Relaxed surfaces of ZnSiP2 (I-42d)

Miller indices refer to the conventional cell with roughly a = 5.4 Å, c = 10.4 Å. A slab's termination, or an adsorbate's site, needn't be the most stable one. Unless it was free, the lattice is the bulk crystal's, which may come from another functional.

A (110) slab (12 P, 6 Si and 6 Zn atoms), relaxed in r2SCAN+rVV10:
24
Lattice="6.4493 0 0 -1.9902 6.1345 0 0 0 23.5462" pbc="T T F"
P -0.996 5.34 6.636
P 3.291 2.432 7.005
Zn 2.974 0.108 7.425
Si 5.261 3.378 7.459
P 0.144 2.257 8.83
Zn -1.892 6.016 8.781
Si 2.272 3.018 8.907
P 2.335 5.267 9.042
P 3.286 2.204 10.77
Zn -0.954 3.004 10.824
P -0.826 5.369 10.827
Si 1.311 6.084 10.878
Zn 2.27 3.004 12.723
P 2.398 5.369 12.72
Si -1.913 6.084 12.668
P 0.062 2.204 12.776
P -0.89 5.267 14.504
Si -0.953 3.018 14.64
P 3.369 2.257 14.717
Zn 1.333 6.016 14.765
Zn 6.198 0.108 16.122
Si 2.036 3.378 16.087
P 0.067 2.432 16.541
P 2.229 5.34 16.91

A (102) slab (24 P, 12 Si and 12 Zn atoms), relaxed in r2SCAN+rVV10:
48
Lattice="5.3626 0 0 0 14.9629 0 0 0 23.4129" pbc="T T F"
P 3.983 1.997 6.667
P 4.131 5.588 6.831
P 3.803 13.076 6.808
P 3.963 9.197 7.009
Zn 5.02 0.005 7.366
Zn 5.081 11.26 7.423
Si 5.034 3.661 7.467
Si 5.095 7.414 7.587
Zn 2.832 1.786 8.79
Zn 2.749 5.523 8.839
Si 2.82 13.037 8.768
P 1.344 3.654 8.933
P 1.458 7.463 8.912
Si 2.738 9.333 8.891
P 1.502 11.187 8.895
P 1.438 14.843 8.909
P 4.198 1.753 10.746
P 4.076 13.059 10.683
Si 0.103 14.835 10.748
Si 0.097 3.618 10.819
P 4.109 5.421 10.784
Zn 0.046 7.385 10.845
P 4.002 9.263 10.766
Zn 0.088 11.139 10.79
Zn 2.727 1.709 12.568
P 1.427 3.673 12.628
Si 2.778 5.476 12.594
Zn 2.769 12.918 12.623
P 1.32 14.794 12.647
P 1.517 7.341 12.667
Si 2.785 9.222 12.665
P 1.395 10.997 12.73
P 4.139 1.63 14.501
P 4.025 5.44 14.48
P 4.119 9.214 14.503
P 4.184 12.87 14.518
Si 0.057 14.723 14.522
Zn 0.068 3.571 14.574
Zn 0.15 7.308 14.623
Si 0.139 11.02 14.645
Si 2.414 1.68 15.825
Si 2.352 5.433 15.946
Zn 2.339 9.089 16.047
Zn 2.399 12.797 15.989
P 1.282 14.86 16.404
P 1.449 3.506 16.581
P 1.122 10.981 16.604
P 1.302 7.097 16.746

A (100) slab (32 P, 16 Si and 16 Zn atoms), relaxed in r2SCAN+rVV10:
64
Lattice="10.4335 0 0 0 10.7252 0 0 0 24.6652" pbc="T T F"
P 4.604 3.522 6.954
P 8.438 4.522 6.954
P 6.021 1.749 7.082
P 7.021 6.295 7.082
Si 8.05 8.163 8.321
Si 4.992 10.607 8.321
Si 7.588 2.881 8.377
Si 5.454 5.163 8.377
Zn 3.038 2.93 8.531
Zn 10.003 5.113 8.531
Zn 3.367 8.721 8.553
Zn 9.675 10.048 8.553
P 9.074 1.471 9.449
P 3.968 6.573 9.449
P 6.521 9.385 9.501
P 1.304 4.022 9.623
P 3.856 1.175 9.748
P 9.186 6.869 9.748
P 1.304 9.385 9.698
P 6.521 4.022 9.931
Zn 7.79 0.005 10.927
Si 10.413 2.65 10.899
Si 2.628 5.393 10.899
Zn 5.252 8.039 10.927
Si 2.519 0.012 11.056
Zn 5.105 2.617 11.081
Zn 7.937 5.427 11.081
Si 0.09 8.032 11.056
P 1.249 1.392 12.253
P 9.17 3.916 12.342
P 3.872 4.128 12.342
P 1.36 6.652 12.253
P 9.089 9.279 12.323
P 3.953 9.491 12.323
P 6.466 1.289 12.412
P 6.576 6.755 12.412
Zn 10.321 0.064 13.584
Si 7.735 2.669 13.609
Si 5.307 5.375 13.609
Zn 2.721 7.98 13.584
Zn 2.573 2.676 13.738
Zn 0.035 5.368 13.738
Si 5.197 0.031 13.767
Si 7.845 8.013 13.767
P 1.304 9.385 14.734
P 9.072 1.506 14.917
P 3.97 6.537 14.917
P 6.521 4.022 14.967
P 6.521 9.385 15.042
P 3.857 1.21 15.216
P 1.304 4.022 15.165
P 9.185 6.834 15.216
Zn 4.458 3.358 16.112
Zn 8.584 4.686 16.112
Zn 4.787 8.293 16.135
Zn 8.255 10.476 16.135
Si 10.209 2.8 16.345
Si 2.833 5.244 16.345
Si 0.237 8.244 16.288
Si 2.371 10.525 16.288
P 0.805 0.932 17.583
P 1.804 7.111 17.583
P 3.221 8.885 17.712
P 9.821 9.885 17.712

A (103) slab (32 P, 16 Si and 16 Zn atoms), relaxed in r2SCAN+rVV10:
64
Lattice="5.3626 0 0 0 19.1749 0 0 0 25.6117" pbc="T T F"
P 2.113 5.408 7.423
P 3.906 0.134 7.521
P 1.382 9.303 7.717
Si 4.694 17.217 7.912
Si 2.572 7.468 8.115
P 1.169 13.286 8.101
Zn 4.903 2.065 8.29
Zn 2.441 11.359 8.406
P 3.719 4.195 8.501
Zn 2.472 15.067 8.838
P 1.353 17.193 8.824
Zn 0.215 5.547 8.97
Si 2.585 19.049 9.292
P 4.292 7.448 9.426
Si 0.15 9.298 9.611
P 1.361 1.745 9.778
P 4.24 11.118 9.866
Si 0.174 12.977 10.048
Si 2.675 3.511 10.393
P 4.111 14.716 10.496
Zn 5.335 16.707 10.753
P 1.368 5.207 10.951
P 3.881 18.59 11.119
Zn 2.774 7.073 11.25
P 1.362 8.929 11.478
Zn 5.345 1.194 11.62
Zn 2.829 10.767 11.755
P 1.419 12.655 11.942
P 4.024 3.066 12.139
Si 2.781 14.402 12.289
P 1.482 16.27 12.537
Si 5.352 4.817 12.662
Si 2.671 18.133 12.95
P 4.163 6.68 13.075
Si 0.099 8.547 13.323
P 1.343 0.709 13.473
P 4.1 10.295 13.67
Zn 0.148 12.183 13.857
Zn 2.664 2.581 13.991
P 4.043 14.02 14.133
Zn 0.093 15.877 14.362
P 1.2 4.359 14.493
P 4.05 17.743 14.66
Zn 2.654 6.243 14.859
P 1.43 8.234 15.116
Si 5.356 0.264 15.219
Si 2.856 9.973 15.563
P 1.558 11.831 15.746
P 4.042 2.03 15.834
Si 2.831 13.652 16
P 1.611 15.502 16.186
Si 5.266 3.901 16.319
Zn 2.897 17.403 16.641
P 4.034 5.757 16.788
Zn 5.154 7.883 16.773
P 1.038 18.755 17.11
Zn 5.122 11.591 17.206
Zn 2.222 1.71 17.322
P 3.85 9.664 17.51
Si 5.253 15.482 17.497
Si 2.013 5.733 17.699
P 4.063 13.647 17.894
P 1.224 3.641 18.091
P 4.794 17.542 18.188

A (001) slab (24 P, 12 Si and 12 Zn atoms), relaxed in r2SCAN+rVV10:
48
Lattice="5.3626 0 0 0 10.7252 0 0 0 29.5902" pbc="T T F"
P 3.553 1.959 6.899
P 1.805 3.408 6.899
Si 0.009 8.052 8.115
Si 5.361 2.681 8.184
Zn 3.009 0.392 8.471
Zn 2.353 4.973 8.47
P 1.226 6.729 9.526
P 4.138 9.36 9.526
P 1.158 1.293 9.565
P 4.202 4.071 9.564
Zn 2.681 2.682 10.804
Si 0.017 5.403 10.909
Zn 2.683 8.045 10.858
Si 5.345 10.686 10.912
P 3.999 1.253 12.17
P 1.359 4.108 12.17
P 4.023 6.643 12.195
P 1.345 9.448 12.194
Si 2.675 0.005 13.497
Zn -0.001 2.676 13.462
Si 2.688 5.358 13.486
Zn 0.001 8.049 13.515
P 1.407 1.341 14.795
P 3.941 4.01 14.783
P 1.436 6.703 14.795
P 3.941 9.397 14.807
Zn -0.001 0.005 16.128
Si 2.675 2.677 16.094
Zn 0.001 5.357 16.076
Si 2.688 8.048 16.104
P 3.999 1.429 17.42
P 1.345 3.958 17.396
P 4.023 6.764 17.396
P 1.359 9.298 17.421
Si 5.345 2.72 18.679
Zn 2.683 5.362 18.732
Si 0.017 8.004 18.681
Zn 2.681 0 18.787
P 1.158 1.389 20.025
P 4.202 9.335 20.026
P 4.138 4.047 20.065
P 1.226 6.677 20.065
Zn 3.009 2.29 21.119
Zn 2.353 8.434 21.12
Si 5.361 0 21.406
Si 0.009 5.355 21.475
P 3.553 0.722 22.692
P 1.805 9.999 22.692

A (110) slab (20 P, 10 Si and 10 Zn atoms), relaxed in r2SCAN+rVV10 with the first 16 atoms held:
40
Lattice="6.4493 0 0 -1.9902 6.1345 0 0 0 31.1301" pbc="T T F"
Si 0 0 12.721
Zn 2.23 3.067 12.721
P 2.327 5.419 12.658
P 0.023 2.249 12.784
Zn 3.225 0 14.617
Si -0.995 3.067 14.617
P -0.972 5.317 14.554
P 3.322 2.352 14.68
P 0.097 2.352 16.45
Zn 0 0 16.513
Si 2.23 3.067 16.513
P 2.252 5.317 16.576
P 3.247 2.249 18.346
Si 3.225 0 18.409
Zn -0.995 3.067 18.409
P -0.898 5.419 18.472
P -1.075 5.402 6.649
P 3.225 2.496 6.988
Zn 2.9 0.178 7.404
Si 5.194 3.435 7.461
P 0.081 2.316 8.834
Zn -1.959 6.072 8.809
Si 2.207 3.082 8.892
P 2.26 5.331 9.013
Si 3.225 0.018 10.84
P 3.22 2.269 10.754
Zn 5.435 3.059 10.833
P -0.901 5.425 10.863
Si 0 0.018 20.29
Zn 2.211 3.059 20.297
P 2.324 5.425 20.267
P -0.004 2.269 20.377
P -0.964 5.331 22.117
Si 5.432 3.082 22.239
P 3.306 2.316 22.297
Zn 1.266 6.072 22.321
Zn 6.124 0.178 23.726
Si 1.969 3.435 23.669
P 0.001 2.496 24.143
P 2.15 5.402 24.481
